Computed properties of Ti2NbIn (Cmcm)

The starting structure is a guess, made by putting other elements into another crystal's structure, and relaxing or resizing it with learned potentials.

The geometry is from r2SCAN (our DFT code, 500 eV cutoff) under symmetry constraints. Single-point runs followed with the hybrid HSE06 (our DFT code). Values from PBEsol (our DFT code) and the machine-learned potential PET-OMat-S follow a separate relaxation.

Computing times, on virtual CPUs of a shared Intel Xeon server
Method | k-points | One run
r2SCAN (our DFT code) | 7×7×7 | 74 s on 1 CPU
r2SCAN (GPAW) | 7×7×7 | not given
PBEsol (our DFT code) | 7×7×7 | 44 s on 1 CPU
mBEEF (VASP) | 7×7×7 | not given
r2SCAN+SOC (our DFT code) | 7×7×7 | 3 min on 4 CPUs
HSE06 (our DFT code) | 7×7×7 | 74 s on 8 CPUs
HSE12s (our DFT code) | 7×7×7 | 68 s on 8 CPUs
PET-OMat-S | n/a | under 1 s on 1 CPU
One run is the wall time to compute the 8-atom cell from scratch, at fixed geometry with those k-points, plus any analysis of its bands, orbitals and charges, which differs between methods.

HSE06 tends to make a metal's bands too wide and its moments too large, so a GGA is often nearer to measurement. The density of states is a broadened average over interpolated bands, and can be 20% or more from the value at the Fermi level itself.

The crystal is orthorhombic (Cmcm). Its primitive cell in POSCAR format:
Ti2NbIn
1.0
3.1247 -4.8623 0
3.1247 4.8623 0
0 0 4.764
Ti Nb In
4 2 2
Direct
0.1517 0.3495 0.75
0.8483 0.6505 0.25
0.3495 0.1517 0.25
0.6505 0.8483 0.75
0.1327 0.8673 0.75
0.8673 0.1327 0.25
0.6573 0.3427 0.75
0.3427 0.6573 0.25

Property | Method and value
Formation energy (eV/atom) | r2SCAN gives −0.206, PBEsol gives −0.183, PET-OMat-S gives −0.158
Volume per atom (Å³) | r2SCAN gives 18.10, PBEsol gives 17.57, PET-OMat-S gives 18.29
Bulk modulus (GPa) | PBEsol gives 129, PET-OMat-S gives 115
Density of states at E_F (states/eV per atom) | r2SCAN gives 0.95, HSE06 gives 0.73, PBEsol gives 0.98
Shear modulus (GPa) | PBEsol gives 54, PET-OMat-S gives 49
Debye temperature from elasticity (K) | PBEsol gives 352, PET-OMat-S gives 336

It has no band gap in r2SCAN, and the states at the Fermi level are mainly Ti d and Nb d. It has none in HSE06 or HSE12s either.

At 0 K, PBEsol finds no imaginary vibration at the zone centre.